Relaxed structures from a DFT study of a 3-layer stack of MoSe2 in AbA CaC AcA stacking; sites lettered from the bottom, anions in capitals

They can include metastable forms, forms that only their symmetry keeps from distorting, and reference structures, such as a clean host or a free molecule. Many lattices were held, and may come from another functional.

A free-standing sheet (3 Mo and 6 Se atoms), relaxed in r2SCAN+rVV10:
9
Lattice="2.8598 -1.6511 0 2.8598 1.6511 0 0 0 31" pbc="T T F"
Se 0 0 7.268
Mo 1.907 0 8.929
Se 0 0 10.59
Se 3.813 0 13.838
Mo 0 0 15.499
Se 3.813 0 17.161
Se 0 0 20.41
Mo 3.813 0 22.072
Se 0 0 23.733

A free-standing sheet (3 Mo and 6 Se atoms), relaxed in rev-vdW-DF2:
9
Lattice="2.8525 -1.6469 0 2.8525 1.6469 0 0 0 31" pbc="T T F"
Se 0 0 7.3
Mo 1.902 0 8.979
Se 0 0 10.658
Se 3.803 0 13.817
Mo 0 0 15.497
Se 3.803 0 17.178
Se 0 0 20.343
Mo 3.803 0 22.025
Se 0 0 23.703

A free-standing sheet (3 Mo and 6 Se atoms), relaxed in optB86b-vdW:
9
Lattice="2.8502 -1.6456 0 2.8502 1.6456 0 0 0 31" pbc="T T F"
Se 0 0 7.288
Mo 1.9 0 8.967
Se 0 0 10.647
Se 3.8 0 13.817
Mo 0 0 15.498
Se 3.8 0 17.179
Se 0 0 20.354
Mo 3.8 0 22.035
Se 0 0 23.714

A free-standing sheet (3 Mo and 6 Se atoms), relaxed in LDA:
9
Lattice="2.8095 -1.6221 0 2.8095 1.6221 0 0 0 31" pbc="T T F"
Se 0 0 7.462
Mo 1.873 0 9.125
Se 0 0 10.788
Se 3.746 0 13.834
Mo 0 0 15.499
Se 3.746 0 17.163
Se 0 0 20.212
Mo 3.746 0 21.878
Se 0 0 23.539
